Relaxed structures from a DFT study of Rh2Al9 (P21/c)

They can include metastable forms and reference structures, such as a clean host or a free molecule. Learned potentials proposed many of the starting structures, and made any amorphous part.

A crystal (Rh2Al9), relaxed in rev-vdW-DF2:
{"group": "P2_1/c", "cell": {"a": 6.356, "b": 6.447, "c": 8.735, "beta": 94.93}, "sites": [["Al", "2b", 0.5, 0, 0], ["Al", "4e", 0.1, 0.0198, 0.7296], ["Al", "4e", 0.1113, 0.6958, 0.5034], ["Al", "4e", 0.289, 0.1062, 0.4598], ["Al", "4e", 0.4039, 0.7125, 0.773], ["Rh", "4e", 0.2357, 0.1234, 0.1684]]}
